Relaxed crystal structures

Cs2InGaO4 (I-4), relaxed in r2SCAN:
{"group": "I-4", "cell": {"a": 6.137, "c": 8.256}, "sites": [["In", "2a", 0, 0, 0], ["Ga", "2c", 0, 0.5, 0.25], ["Cs", "2b", 0, 0, 0.5], ["Cs", "2d", 0, 0.5, 0.75], ["O", "8g", 0.104, 0.2659, 0.1299]]}

K2TlInO4 (R-3m), relaxed in r2SCAN:
{"group": "R-3m", "cell": {"a": 3.376, "c": 36.681}, "sites": [["In", "3a", 0, 0, 0], ["Tl", "3b", 0, 0, 0.5], ["K", "6c", 0, 0, 0.2511], ["O", "6c", 0, 0, 0.1332], ["O", "6c", 0, 0, 0.3637]]}

Na4InO2F3 (R-3m), relaxed in r2SCAN:
{"group": "R-3m", "cell": {"a": 3.238, "c": 40.081}, "sites": [["In", "3a", 0, 0, 0], ["O", "6c", 0, 0, 0.3042], ["Na", "6c", 0, 0, 0.401], ["F", "6c", 0, 0, 0.1007], ["Na", "6c", 0, 0, 0.1996], ["F", "3b", 0, 0, 0.5]]}

Na15CaIn4O9F11 (R3m), relaxed in r2SCAN:
{"group": "R3m", "cell": {"a": 6.511, "c": 40.304}, "sites": [["In", "3a", 0, 0, 0], ["In", "9b", 0.5011, 0.4989, -0.0022], ["O", "3a", 0, 0, 0.6935], ["O", "9b", 0.5046, 0.4954, 0.6944], ["Ca", "3a", 0, 0, 0.4], ["Na", "9b", 0.5059, 0.4941, 0.4016], ["O", "3a", 0, 0, 0.0994], ["F", "9b", 0.4962, 0.5038, 0.0986], ["Na", "3a", 0, 0, 0.7999], ["Na", "9b", 0.4909, 0.5091, 0.8], ["F", "3a", 0, 0, 0.4988], ["F", "9b", 0.4968, 0.5032, 0.5009], ["Na", "3a", 0, 0, 0.1987], ["Na", "9b", 0.4993, 0.5007, 0.1987], ["F", "3a", 0, 0, 0.8992], ["F", "9b", 0.5005, 0.4995, 0.8991], ["Na", "3a", 0, 0, 0.5973], ["Na", "9b", 0.4993, 0.5007, 0.5975], ["O", "3a", 0, 0, 0.3029], ["O", "9b", 0.5022, 0.4978, 0.3035]]}

Na15BaIn4O9F11 (Cm), relaxed in r2SCAN:
{"group": "Cm", "cell": {"a": 11.357, "b": 6.56, "c": 14.184, "beta": 105.43}, "sites": [["In", "2a", 0, 0, 0], ["In", "2a", 0.5019, 0, 0], ["In", "4b", 0.2491, 0.2518, -0.0007], ["O", "2a", 0.1908, 0, 0.0825], ["O", "2a", 0.6974, 0, 0.0872], ["O", "4b", 0.4454, 0.2543, 0.084], ["Ba", "2a", 0.41, 0, 0.2192], ["Na", "2a", 0.9065, 0, 0.2125], ["Na", "4b", 0.6577, 0.2395, 0.2159], ["O", "2a", 0.6081, 0, 0.3153], ["F", "2a", 0.1069, 0, 0.3068], ["F", "4b", 0.8546, 0.2283, 0.3232], ["Na", "2a", 0.7988, 0, 0.4183], ["Na", "2a", 0.3026, 0, 0.4209], ["Na", "4b", 0.0624, 0.2499, 0.4175], ["F", "2a", 0.0077, 0, 0.5147], ["F", "2a", 0.5028, 0, 0.5141], ["F", "4b", 0.2566, 0.2452, 0.5185], ["Na", "2a", 0.2039, 0, 0.6124], ["Na", "2a", 0.7029, 0, 0.6098], ["Na", "4b", 0.4543, 0.2508, 0.6095], ["F", "2a", 0.4034, 0, 0.7082], ["F", "2a", 0.9031, 0, 0.7076], ["F", "4b", 0.6529, 0.2499, 0.7082], ["Na", "2a", 0.6006, 0, 0.8014], ["Na", "2a", 0.1007, 0, 0.8024], ["Na", "4b", 0.8514, 0.2499, 0.802], ["O", "2a", 0.805, 0, 0.9156], ["O", "2a", 0.3066, 0, 0.9179], ["O", "4b", 0.0555, 0.2519, 0.9157]]}

Na15CaIn4O9F11 (Pm), relaxed in r2SCAN:
{"group": "Pm", "cell": {"a": 5.629, "b": 3.257, "c": 26.884, "beta": 94.05}, "sites": [["In", "1a", 0, 0, 0], ["In", "1b", 0.4973, 0.5, -0.0012], ["O", "1a", 0.3486, 0, 0.0423], ["O", "1b", 0.8456, 0.5, 0.0438], ["Ca", "1a", 0.6846, 0, 0.1074], ["Na", "1b", 0.1996, 0.5, 0.1065], ["F", "1a", 0.0423, 0, 0.1516], ["O", "1b", 0.5546, 0.5, 0.1497], ["Na", "1a", 0.4021, 0, 0.2034], ["Na", "1b", 0.8904, 0.5, 0.2066], ["F", "1a", 0.749, 0, 0.2562], ["F", "1b", 0.2432, 0.5, 0.2543], ["Na", "1a", 0.0972, 0, 0.3035], ["Na", "1b", 0.594, 0.5, 0.3031], ["F", "1a", 0.4454, 0, 0.3534], ["F", "1b", 0.9462, 0.5, 0.3535], ["Na", "1a", 0.7955, 0, 0.4015], ["Na", "1b", 0.2954, 0.5, 0.4017], ["O", "1a", 0.1485, 0, 0.4601], ["O", "1b", 0.6484, 0.5, 0.4601], ["In", "1a", 0.4963, 0, 0.503], ["In", "1b", -0.0037, 0.5, 0.503], ["O", "1a", 0.8444, 0, 0.5467], ["O", "1b", 0.3444, 0.5, 0.5467], ["Na", "1a", 0.1966, 0, 0.6034], ["Na", "1b", 0.6966, 0.5, 0.6034], ["F", "1a", 0.5479, 0, 0.6536], ["F", "1b", 0.0479, 0.5, 0.6536], ["Na", "1a", 0.8983, 0, 0.7017], ["Na", "1b", 0.3983, 0.5, 0.7016], ["F", "1a", 0.2488, 0, 0.7518], ["F", "1b", 0.7486, 0.5, 0.7517], ["Na", "1a", 0.5986, 0, 0.7999], ["Na", "1b", 0.0985, 0.5, 0.7998], ["F", "1a", 0.9485, 0, 0.8498], ["F", "1b", 0.4484, 0.5, 0.85], ["Na", "1a", 0.297, 0, 0.898], ["Na", "1b", 0.7987, 0.5, 0.8982], ["O", "1a", 0.6526, 0, 0.9566], ["O", "1b", 0.1491, 0.5, 0.9565]]}

Na15SrIn4O9F11 (Pm), relaxed in r2SCAN:
{"group": "Pm", "cell": {"a": 5.648, "b": 3.276, "c": 27.062, "beta": 94.08}, "sites": [["In", "1a", 0, 0, 0], ["In", "1b", 0.4963, 0.5, -0.0009], ["O", "1a", 0.3451, 0, 0.0425], ["O", "1b", 0.8484, 0.5, 0.0427], ["Sr", "1a", 0.6865, 0, 0.1108], ["Na", "1b", 0.2003, 0.5, 0.1118], ["F", "1a", 0.0552, 0, 0.1586], ["O", "1b", 0.5462, 0.5, 0.1587], ["Na", "1a", 0.4008, 0, 0.211], ["Na", "1b", 0.8896, 0.5, 0.2143], ["F", "1a", 0.7496, 0, 0.2632], ["F", "1b", 0.2413, 0.5, 0.2618], ["Na", "1a", 0.0966, 0, 0.3103], ["Na", "1b", 0.5938, 0.5, 0.3098], ["F", "1a", 0.4454, 0, 0.3596], ["F", "1b", 0.9456, 0.5, 0.3598], ["Na", "1a", 0.7952, 0, 0.4073], ["Na", "1b", 0.2952, 0.5, 0.4074], ["O", "1a", 0.1482, 0, 0.4654], ["O", "1b", 0.6481, 0.5, 0.4654], ["In", "1a", 0.496, 0, 0.5078], ["In", "1b", -0.004, 0.5, 0.5078], ["O", "1a", 0.844, 0, 0.551], ["O", "1b", 0.344, 0.5, 0.551], ["Na", "1a", 0.1958, 0, 0.6072], ["Na", "1b", 0.6958, 0.5, 0.6072], ["F", "1a", 0.5467, 0, 0.657], ["F", "1b", 0.0467, 0.5, 0.657], ["Na", "1a", 0.8966, 0, 0.7045], ["Na", "1b", 0.3967, 0.5, 0.7045], ["F", "1a", 0.2477, 0, 0.7542], ["F", "1b", 0.7476, 0.5, 0.7542], ["Na", "1a", 0.598, 0, 0.8018], ["Na", "1b", 0.0979, 0.5, 0.8018], ["F", "1a", 0.9476, 0, 0.8514], ["F", "1b", 0.4479, 0.5, 0.8515], ["Na", "1a", 0.2965, 0, 0.899], ["Na", "1b", 0.7979, 0.5, 0.8992], ["O", "1a", 0.6507, 0, 0.9574], ["O", "1b", 0.1499, 0.5, 0.9569]]}
